Relaxed structures: amorphous Zr39Si27Ti21Co13

A learned potential made each cell by melting and quenching, and DFT then relaxed it at 0 K.

A cell of the glass, with its volume free (Co12Si26Ti20Zr37), relaxed in r2SCAN:
95
Lattice="11.8541 0 0 0 11.8541 0 0 0 11.8541" pbc="T T T"
Ti 9.852 0.628 0.425
Zr 3.009 4.57 0.459
Si 5.684 7.562 0.516
Zr 3.083 1.063 0.692
Si 10.734 5.798 0.752
Ti 4.724 9.912 1.02
Zr 9.602 3.427 1.26
Co 9.839 8.237 1.27
Ti 6.831 0.189 1.546
Si 8.896 10.367 1.58
Co 7.381 2.474 1.719
Ti 11.419 10.727 1.676
Ti 0.288 7.81 1.775
Ti 2.306 10.277 1.815
Zr 0.315 1.656 2.164
Zr 6.377 5.281 2.243
Ti 5.181 2.555 2.257
Zr 3.806 7.183 2.498
Zr 7.236 8.357 2.535
Co 4.853 11.762 2.621
Si 2.631 3.003 2.652
Zr 0.771 5.012 2.65
Zr 9.487 6.03 3.147
Zr 9.415 0.674 3.308
Co 7.422 10.72 3.733
Si 10.715 3.346 3.793
Zr 2.944 0.648 3.907
Zr 10.066 9.27 3.859
Zr 7.978 3.479 4.138
Si 0.225 11.391 4.121
Zr 1.644 8.976 4.191
Si 11.677 7.065 4.329
Zr 4.817 9.781 4.317
Zr 3.983 4.439 4.532
Zr 6.093 0.926 4.816
Co 1.88 5.992 4.808
Ti 1.355 3.012 4.943
Ti 6.343 6.437 4.896
Si 3.726 7.386 5.157
Si 7.501 8.95 5.233
Ti 11.466 4.91 5.669
Si 8.76 11.21 5.754
Zr 10.929 1.488 5.892
Zr 9.52 7.153 6.065
Co 3.884 1.27 6.188
Ti 2.023 10.892 6.275
Si 8.173 1.772 6.393
Ti 6.257 3.62 6.354
Ti 11.161 10.236 6.465
Si 1.971 4.754 6.746
Co 6.795 10.65 6.812
Si 4.548 11.095 6.836
Si 1.746 1.44 6.936
Zr 1.166 7.42 6.877
Ti 5.561 8.468 6.914
Co 3.243 9.036 6.857
Zr 9.09 4.342 7.044
Zr 4.474 5.874 7.227
Si 7.205 6.385 7.407
Zr 3.737 3.139 7.921
Ti 8.203 9.011 7.86
Co 0.373 11.799 7.96
Si 11.065 5.826 8.131
Zr 6.1 1.122 8.242
Zr 0.201 3.062 8.344
Si 10.668 8.432 8.274
Zr 9.636 0.086 8.393
Co 8.676 2.49 8.54
Si 3.286 7.678 8.76
Co 9.005 6.759 9.023
Zr 1.249 9.666 8.982
Ti 3.13 0.499 9.101
Zr 6.77 4.348 9.229
Ti 1.718 5.394 9.258
Zr 4.739 9.895 9.264
Si 7.359 10.853 9.353
Zr 6.123 7.392 9.678
Si 4.187 5.33 9.883
Si 10.34 2.154 10.228
Ti 9.759 4.639 10.167
Si 2.259 2.697 10.299
Zr 11.596 7.109 10.506
Zr 9.911 9.73 10.745
Zr 0.519 0.34 10.779
Zr 7.758 1.562 10.758
Si 5.407 0.01 11.009
Zr 4.987 2.723 11.002
Si 2.831 10.549 11.088
Zr 2.986 7.71 11.406
Ti 0.217 3.578 11.53
Si 0.714 9.434 11.636
Ti 7.124 9.678 11.598
Si 7.272 4.052 11.841
Co 5.388 5.421 11.771
Zr 8.274 6.661 11.752

A cell of the glass, with its volume free (Co14Si27Ti21Zr39), relaxed in r2SCAN:
101
Lattice="12.0541 0 0 0 12.0541 0 0 0 12.0541" pbc="T T T"
Zr 9.619 4.937 0.09
Si 0.327 5.846 0.335
Si 7.152 3.331 0.433
Zr 6.578 6.064 0.487
Co 3.083 2.925 0.603
Si 4.633 7.96 0.826
Ti 7.98 9.355 0.85
Zr 0.51 3.176 0.929
Zr 6.936 0.47 1.137
Zr 10.993 8.054 1.083
Si 11.834 0.42 1.19
Si 4.079 0.948 1.222
Zr 3.179 5.782 1.461
Zr 9.635 2.079 1.655
Zr 4.544 10.434 1.699
Si 8.707 6.922 1.952
Zr 1.115 10.276 2.007
Zr 9.852 10.829 2.189
Zr 4.999 3.293 2.317
Co 1.12 7.151 2.388
Zr 11.047 5.376 2.815
Zr 2.033 1.031 2.946
Zr 7.807 4.641 2.912
Si 6.954 10.349 2.97
Ti 3.123 8.16 3.307
Co 9.474 8.614 3.318
Si 7.402 2.085 3.35
Zr 6.335 7.521 3.362
Si 11.643 2.749 3.496
Zr 1.813 4.163 3.555
Zr 5.222 0.474 3.721
Ti 11.31 0.276 3.896
Ti 11.975 8.554 3.924
Si 3.107 10.733 3.924
Si 3.562 2.45 4.612
Co 0.955 10.961 4.719
Zr 8.261 12.02 4.7
Zr 4.129 5.235 4.848
Ti 1.377 6.51 4.911
Si 7.989 9.23 4.936
Zr 9.417 6.73 4.992
Zr 9.415 3.117 5.111
Zr 5.331 9.826 5.183
Si 11.745 4.535 5.326
Si 6.968 5.347 5.382
Co 4.403 7.453 5.517
Zr 6.085 2.732 5.733
Ti 0.879 2.05 5.8
Zr 10.462 10.026 5.848
Ti 3.369 0.229 5.979
Zr 2.38 9.171 6.072
Si 10.42 0.758 6.3
Si 6.14 0.081 6.458
Zr 6.993 7.632 6.882
Si 3.395 2.705 6.951
Ti 0.557 11.581 7.009
Ti 1.563 4.759 7.122
Zr 0.24 7.667 7.335
Ti 8.202 1.486 7.435
Ti 10.556 5.585 7.382
Ti 7.885 10.292 7.411
Co 2.836 6.659 7.498
Ti 8.09 4.311 7.558
Zr 5.252 5.369 7.6
Ti 10.793 2.81 7.823
Si 9.603 8.024 7.812
Si 4.457 8.24 7.76
Ti 4.631 10.756 8.021
Co 4.895 1.201 8.071
Co 1.149 2.697 8.309
Co 11.012 9.72 8.571
Si 6.314 2.829 8.663
Ti 9.872 11.853 8.826
Zr 2.577 0.668 8.87
Co 6.288 9.3 8.969
Zr 2.058 9.278 9.112
Zr 3.497 3.956 9.305
Ti 6.935 12.002 9.371
Si 9.835 4.59 9.491
Si 1.773 6.448 9.505
Zr 7.867 6.5 9.594
Si 0.356 11.313 9.551
Ti 0.246 4.305 9.942
Ti 8.761 9.47 9.998
Zr 11.087 7.268 10.116
Zr 8.471 2.405 10.295
Co 6.366 4.391 10.311
Zr 4.444 6.87 10.261
Zr 11.406 1.48 10.697
Si 1.896 2.434 10.771
Zr 5.015 1.687 10.904
Zr 4.268 10.275 10.86
Si 6.506 8.442 11.076
Co 2.226 4.947 11.286
Co 6.701 10.719 11.328
Si 8.957 11.793 11.446
Ti 11.252 10.33 11.479
Co 8.835 7.579 11.606
Si 4.589 4.375 11.74
Ti 1.926 0.002 11.824
Zr 1.929 8.149 11.969

A cell of the glass, with its volume free (Co12Si27Ti21Zr39), relaxed in r2SCAN:
99
Lattice="11.9993 0 0 0 11.9993 0 0 0 11.9993" pbc="T T T"
Zr 11.301 6.815 0.013
Si 3.301 7.15 0.352
Si 4.139 2.082 0.529
Si 7.466 4.237 0.905
Zr 11.611 3.748 1.025
Zr 4.832 4.904 1.062
Ti 0.079 9.915 1.095
Ti 3.073 9.684 1.185
Co 1.355 7.761 1.294
Ti 6.513 1.837 1.387
Zr 8.778 9.017 1.601
Zr 11.267 0.719 1.651
Co 6.995 6.562 1.719
Ti 4.426 0.022 2.044
Zr 2.041 5.21 1.99
Zr 1.929 2.04 2.211
Ti 8.417 11.91 2.198
Ti 9.025 2.733 2.263
Ti 9.228 5.835 2.285
Si 11.154 8.011 2.48
Ti 6.086 9.905 2.65
Co 1.611 11.278 2.726
Zr 4.178 7.433 2.918
Ti 4.449 2.617 2.986
Ti 1.454 8.571 3.458
Zr 6.773 4.328 3.694
Co 4.081 4.853 3.733
Si 3.491 10.083 3.714
Ti 11.158 3.05 3.847
Zr 11.809 5.814 3.801
Co 9.78 0.754 3.983
Zr 10.871 10.473 3.959
Si 0.514 0.897 4.196
Zr 6.603 1.095 4.214
Zr 6.876 7.341 4.304
Si 9.505 7.692 4.273
Ti 8.139 10.075 4.268
Si 2.33 6.3 4.688
Zr 3.575 0.623 4.936
Si 8.792 2.583 4.942
Zr 2.03 3.426 5.138
Ti 9.292 5.18 5.268
Si 4.86 3.07 5.374
Zr 5.628 10.197 5.622
Zr 1.357 10.749 5.639
Zr 11.79 8.145 5.884
Ti 3.322 8.429 5.862
Zr 4.58 5.66 6.133
Si 11.666 4.366 6.169
Zr 8.27 0.054 6.436
Zr 11.065 1.499 6.579
Co 7.628 6.067 6.703
Zr 8.643 8.733 6.792
Si 10.662 10.621 6.794
Si 1.789 1.164 6.913
Zr 7.11 3.13 6.992
Si 5.615 0.539 7.14
Co 10.518 6.319 7.117
Si 6.051 7.861 7.072
Zr 1.63 6.109 7.405
Si 1.631 8.975 7.811
Zr 3.946 2.756 7.889
Zr 3.365 11.067 8.091
Ti 1.002 3.291 8.208
Ti 10.272 4.143 8.318
Ti 6.133 5.551 8.483
Ti 0.5 11.41 8.49
Si 9.165 1.826 8.553
Zr 3.959 7.853 8.768
Ti 11.167 8.812 8.786
Zr 6.324 10.271 8.786
Co 3.532 5.079 8.923
Co 6.957 1.274 9.001
Zr 8.929 6.75 9.248
Zr 9.354 11.22 9.186
Si 2.158 1.217 9.318
Si 11.595 6.31 9.256
Si 8.004 3.938 9.412
Co 6.487 7.661 9.482
Zr 4.774 0.755 10.257
Zr 11.449 1.663 10.294
Si 11.945 4.29 10.438
Ti 1.988 5.932 10.464
Si 8.079 9.108 10.548
Zr 5.717 3.343 10.578
Si 4.751 5.981 10.595
Zr 1.574 8.893 10.61
Si 4.121 10.135 10.646
Si 11.644 10.82 10.718
Zr 2.393 3.243 10.999
Co 6.977 5.567 11.007
Co 10.252 9.04 11.082
Zr 8.475 1.71 11.324
Ti 9.515 4.593 11.292
Zr 1.981 11.925 11.668
Zr 6.722 11.131 11.866
Si 8.533 6.945 11.954
Zr 5.803 8.168 11.971
Si 9.564 11.172 11.957

A cell of the glass, with its volume free (Co14Si27Ti21Zr39), relaxed in r2SCAN:
101
Lattice="12.0644 0 0 0 12.0644 0 0 0 12.0644" pbc="T T T"
Co 4.495 0.833 0.013
Si 7.275 9.279 0.221
Zr 10.262 4.571 0.412
Zr 10.044 8.862 0.448
Ti 5.417 5.513 0.629
Zr 7.87 6.736 0.592
Ti 1.192 1.349 0.714
Co 0.983 9.633 0.985
Ti 6.438 11.649 1
Zr 0.58 6.7 1.121
Zr 3.236 3.478 1.282
Si 9.171 11.42 1.325
Ti 6.1 2.471 1.448
Zr 3.366 10.941 1.48
Si 3.333 6.39 1.79
Ti 5.234 8.653 1.762
Si 0.641 3.938 1.895
Zr 10.572 1.903 2.083
Si 10.011 6.72 2.175
Zr 11.847 11.15 2.335
Zr 8.03 4.337 2.576
Ti 2.347 8.569 2.755
Si 1.955 0.598 3.048
Si 6.509 6.833 2.967
Zr 8.226 9.2 3.009
Ti 4.543 1.234 3.098
Zr 7.714 0.619 3.216
Si 5.869 10.754 3.362
Zr 4.782 4.703 3.621
Zr 11.545 8.365 3.625
Zr 11.088 4.811 3.807
Co 4.233 7.291 3.961
Co 3.842 10.09 4.013
Ti 1.842 2.825 4.14
Zr 1.89 5.894 4.079
Si 6.435 2.68 4.226
Ti 8.78 6.398 4.43
Si 1.462 10.444 4.491
Si 11.391 2.118 4.615
Zr 9.951 11.728 4.571
Ti 9.067 2.819 4.842
Co 0.788 0.483 5.069
Ti 5.832 8.746 5.052
Ti 3.33 0.207 5.199
Co 6.606 6.538 5.188
Co 7.339 10.738 5.391
Si 10.914 6.894 5.765
Ti 4.316 2.817 5.861
Co 2.377 4.245 5.956
Zr 3 8.883 6.107
Zr 6.947 4.35 6.263
Zr 8.619 8.599 6.406
Zr 11.653 9.754 6.443
Si 5.143 10.992 6.423
Zr 7.117 1.163 6.521
Zr 4.253 5.943 6.46
Zr 11.881 3.784 6.733
Si 1.971 1.91 6.77
Ti 11.107 0.938 6.923
Si 9.149 11.209 7.03
Zr 1.175 6.545 7.174
Ti 1.83 11.415 7.256
Si 9.17 2.874 7.39
Si 6.575 6.972 7.481
Zr 9.232 5.733 7.616
Co 5.536 8.991 7.555
Co 10.984 7.699 7.959
Si 5.429 3.3 8.136
Si 3.744 10.143 8.525
Zr 6.959 10.809 8.51
Zr 4.267 0.87 8.646
Zr 2.858 4.08 8.641
Ti 1.385 8.894 8.76
Co 0.252 4.947 8.907
Si 12.011 11.28 8.869
Ti 4.267 7.514 9.101
Zr 9.406 0.73 9.318
Zr 0.696 1.727 9.285
Zr 9.96 9.642 9.281
Ti 7.625 2.984 9.443
Ti 10.437 3.667 9.467
Ti 6.128 5.446 9.61
Zr 7.613 8.034 9.759
Si 1.904 6.491 9.86
Si 8.667 5.445 10.274
Zr 11.075 6.717 10.271
Si 6.547 0.644 10.551
Zr 2.145 11.171 10.627
Si 2.777 1.839 10.858
Zr 5.089 3.164 10.865
Zr 5.142 10.208 10.87
Si 0.226 9.039 11.047
Co 8.204 10.997 11.088
Zr 1.073 4.173 11.214
Co 3.577 5.528 11.224
Co 5.552 7.559 11.333
Si 11.042 2.147 11.403
Zr 11.133 11.579 11.501
Zr 2.936 8.243 11.785
Si 7.466 4.109 11.882
Ti 8.493 1.663 11.999

A cell of the glass, with its volume free (Co12Si27Ti21Zr39), relaxed in r2SCAN:
99
Lattice="12.0301 0 0 0 12.0301 0 0 0 12.0301" pbc="T T T"
Ti 5.048 2.427 0.011
Si 7.378 3.726 0.438
Zr 8.754 9.895 0.392
Si 2.76 3.562 0.52
Zr 0.541 8.857 0.506
Co 11.58 11.384 0.537
Si 6.464 8.153 0.642
Zr 2.287 0.826 0.953
Zr 7.405 1.06 0.997
Si 4.876 11.938 1.056
Zr 5.083 5.105 1.299
Si 10.23 7.79 1.341
Ti 8.406 5.859 1.367
Si 9.875 0.344 1.496
Si 2.841 7.812 1.453
Ti 9.693 3.12 1.656
Co 6.27 10.249 1.701
Zr 11.667 5.431 1.931
Co 1.07 3.19 2.104
Si 1.042 10.76 2.232
Ti 4.143 2.583 2.568
Ti 2.542 5.5 2.571
Ti 3.652 10.098 2.598
Ti 11.971 0.99 2.731
Ti 10.575 10.081 2.837
Si 8.091 11.125 2.878
Ti 6.818 3.3 3.022
Zr 4.988 7.653 2.968
Zr 8.128 8.393 3.269
Ti 5.86 0.477 3.454
Si 6.95 5.945 3.57
Si 11.401 3.243 3.747
Si 10.678 7.36 3.769
Zr 1.371 8.492 3.817
Zr 2.577 0.26 3.907
Zr 9.225 1.462 3.889
Si 5.975 10.018 4.022
Si 4.52 4.702 4.069
Zr 9.327 4.816 4.068
Zr 2.001 3.378 4.516
Si 0.162 11.007 4.51
Co 3.694 9.28 4.986
Si 7.025 1.836 5.281
Ti 4.564 2.364 5.345
Zr 0.197 5.839 5.415
Zr 3.337 6.708 5.645
Zr 8.023 11.283 5.747
Zr 11.783 1.253 5.844
Zr 6.692 4.532 5.843
Zr 10.815 9.083 5.799
Ti 4.648 11.347 5.899
Co 11.005 3.63 6.038
Zr 6.41 8.329 6.053
Zr 9.036 6.62 6.208
Si 2.579 1.008 6.349
Ti 1.797 10.481 6.453
Co 3.963 4.421 6.622
Co 1.41 8.179 6.635
Zr 8.904 2.425 7.093
Zr 1.549 3.467 7.48
Ti 6.184 1.057 7.596
Ti 3.955 8.83 7.646
Si 8.523 9.373 7.559
Co 3.793 2.149 7.841
Si 11.501 7.259 7.762
Si 6.144 10.543 7.828
Ti 10.722 4.846 8.04
Zr 5.58 6.331 8.004
Si 1.154 0.626 8.144
Zr 10.807 11.019 8.1
Ti 5.654 3.597 8.256
Ti 1.863 6.204 8.412
Si 7.996 4.824 8.466
Si 8.399 0.145 8.612
Zr 3.657 11.496 8.755
Zr 11.143 2.052 9.051
Zr 8.989 7.316 9.148
Zr 1.253 8.827 9.274
Si 4.913 1.645 9.74
Si 3.811 7.321 9.828
Zr 6.348 8.686 9.836
Co 8.74 10.098 9.826
Si 0.506 4.329 9.908
Ti 3.813 4.447 9.976
Ti 2.299 2.169 10.115
Zr 7.591 2.376 10.078
Si 10.928 9.8 10.574
Zr 6.458 11.517 10.62
Zr 0.973 11.602 10.591
Zr 6.583 5.739 10.791
Ti 9.76 0.221 10.908
Zr 9.625 4.434 10.893
Zr 11.273 6.827 10.851
Co 3.707 0.162 11.107
Zr 2.023 6.071 11.53
Co 8.465 7.418 11.634
Zr 3.873 9.623 11.624
Zr 11.955 2.42 11.969
Co 4.527 7.096 11.993

A cell of the glass, with its volume free (Co14Si27Ti21Zr39), relaxed in r2SCAN:
101
Lattice="12.0637 0 0 0 12.0637 0 0 0 12.0637" pbc="T T T"
Si 9.962 4.715 0.106
Si 10.161 9.953 0.186
Zr 6.116 7.852 0.423
Zr 0.507 8.184 0.417
Zr 0.091 2.842 0.481
Zr 3.084 10.118 0.511
Ti 9.047 2.41 0.81
Si 11.99 5.639 0.846
Co 2.519 0.931 1.245
Si 2.813 3.197 1.306
Zr 0.285 11.59 1.303
Zr 4.702 5.164 1.394
Co 9.703 11.975 1.375
Zr 7.618 10.171 1.502
Ti 6.131 2.61 1.616
Zr 4.964 0.121 1.657
Zr 7.792 5.113 1.87
Co 10.28 6.632 2.014
Si 7.611 0.669 2.116
Si 8.18 7.683 2.261
Co 1.533 4.971 2.399
Si 4.991 9.525 2.447
Zr 3.076 7.547 2.629
Si 10.813 1.5 2.679
Si 1.133 9.431 2.736
Zr 10.783 4.228 2.845
Zr 10.438 9.211 2.754
Co 4.168 2.34 2.913
Ti 0.177 6.92 3.343
Zr 1.377 2.126 3.397
Ti 5.914 7.072 3.645
Zr 2.975 11.289 3.645
Si 5.883 3.957 3.819
Co 6.357 1.516 3.882
Ti 3.291 4.456 3.868
Zr 8.497 2.785 4.077
Ti 0.054 11.406 4.218
Zr 9.192 11.782 4.273
Si 8.155 9.194 4.405
Zr 6.101 11.022 4.44
Zr 9.142 6.597 4.559
Si 4.209 9.004 4.812
Si 11.109 2.455 5.142
Ti 0.73 4.608 5.1
Co 7.217 5.255 5.104
Zr 1.531 8.794 5.443
Zr 4.366 1.854 5.462
Ti 3.333 6.711 5.605
Si 7.239 0.873 5.915
Zr 10.58 9.247 5.866
Si 11.449 6.689 5.962
Zr 1.335 0.943 6.09
Ti 4.992 5.019 6.253
Zr 6.28 7.975 6.253
Co 2.534 3.791 6.36
Ti 6.957 3.304 6.482
Si 10.879 11.781 6.473
Ti 3.91 10.965 6.616
Zr 9.893 4.436 6.73
Ti 9.405 1.651 7.146
Zr 8.117 10.582 7.081
Si 7.585 5.753 7.323
Ti 1.368 6.267 7.473
Co 3.502 8.79 7.468
Ti 0.335 3.355 7.575
Co 0.009 8.019 7.837
Si 4.868 2.984 7.996
Zr 0.859 10.539 8
Zr 9.553 7.445 8.131
Si 4.22 6.776 8.229
Si 5.702 9.753 8.257
Zr 5.932 0.516 8.362
Zr 2.683 1.407 8.387
Si 11.848 0.956 8.47
Co 10.186 10.979 8.524
Co 5.769 5.018 8.565
Ti 2.959 4.554 8.653
Ti 6.718 7.496 9.143
Ti 7.293 2.966 9.206
Si 8.463 0.497 9.278
Zr 3.563 10.815 9.541
Zr 2.072 8.017 9.716
Zr 10.361 2.83 9.834
Ti 11.061 9.123 9.88
Si 1.18 3.241 10.028
Zr 8.434 5.284 9.956
Zr 11.737 5.709 10.013
Co 4.874 8.612 10.226
Zr 8.024 10.006 10.229
Ti 5.129 5.797 10.625
Zr 4.314 2.835 10.83
Si 1.01 10.399 10.816
Zr 10.621 0.08 10.858
Ti 1.744 0.829 11.104
Co 4.265 0.389 11.219
Si 5.663 10.571 11.45
Ti 7.074 0.813 11.498
Si 6.865 3.762 11.643
Zr 2.232 5.232 11.614
Zr 9.324 7.488 11.827
Si 3.511 7.503 11.946
